Relaxed surfaces of Sr2Si3 (P21/m)

Miller indices refer to the conventional cell with roughly a = 4.8 Å, b = 4.0 Å, c = 13.0 Å, beta = 100.6°. A slab's termination, or an adsorbate's site, needn't be the most stable one. Unless it was free, the lattice is the bulk crystal's, which may come from another functional.

A (001) slab (6 Si and 4 Sr atoms), relaxed in r2SCAN:
10
Lattice="3.9808 0 0 0 4.9727 0 0 0 25.5829" pbc="T T F"
Sr 0.995 0 7.733
Si 2.986 2.655 8.558
Si 0.995 2.208 9.888
Sr 2.986 4.954 11.017
Si 0.995 2.856 12.226
Si 2.986 2.116 13.357
Sr 0.995 0.019 14.566
Si 2.986 2.765 15.695
Si 0.995 2.317 17.025
Sr 2.986 0 17.85

A (001) slab with Si2Sr2 beyond the crystal's formula (8 Si and 6 Sr atoms), relaxed in r2SCAN:
14
Lattice="3.9808 0 0 0 4.9727 0 0 0 31.615" pbc="T T F"
Sr 2.986 4.952 7.892
Si 0.995 2.633 8.712
Si 2.986 2.19 10.033
Sr 0.995 4.957 11.214
Si 2.986 2.759 12.387
Si 0.995 2.323 13.703
Sr 2.986 0.001 14.574
Sr 0.995 2.431 17.041
Si 2.986 0.108 17.912
Si 0.995 4.645 19.228
Sr 2.986 2.448 20.401
Si 0.995 0.242 21.582
Si 2.986 4.771 22.903
Sr 0.995 2.452 23.723

A (001) slab with SiSr2 beyond the crystal's formula (10 Si and 8 Sr atoms), relaxed in r2SCAN:
18
Lattice="3.9808 0 0 0 4.9727 0 0 0 37.1518" pbc="T T F"
Sr 0.995 2.491 7.916
Si 2.986 0.002 8.693
Si 0.995 0.008 10.142
Sr 2.986 2.488 11.02
Sr 0.995 4.962 13.497
Si 2.986 2.631 14.331
Si 0.995 2.234 15.671
Sr 2.986 4.966 16.796
Si 0.995 2.85 18.009
Si 2.986 2.123 19.143
Sr 0.995 0.007 20.355
Si 2.986 2.739 21.481
Si 0.995 2.341 22.821
Sr 2.986 0.011 23.655
Sr 0.995 2.485 26.132
Si 2.986 4.965 27.01
Si 0.995 4.97 28.459
Sr 2.986 2.481 29.236
